Relaxed structures from a DFT study of gaseous Al(OH)2; name: dihydroxoaluminium

They can include metastable forms and fragments. An ion may have rearranged or come apart. Learned potentials proposed many of the starting structures.

The neutral form of Al(OH)2 (1 Al, 2 H and 2 O atoms, doublet), relaxed in ωB97X-D3(BJ):
5
pbc="F F F"
Al 0.437 -0.318 0.139
O 0.59 1.016 -0.909
H 1.421 1.271 -1.31
O -1.126 -0.623 0.743
H -1.322 -1.347 1.337

The anion of Al(OH)2 (1 Al, 2 H and 2 O atoms, charge -1, singlet), relaxed in ωB97X-D3(BJ):
5
pbc="F F F"
Al 0.185 0.758 -0.703
O -0.058 -0.895 -1.329
H -0.219 -1.508 -0.603
O -0.002 0.422 1.058
H 0.094 1.223 1.578
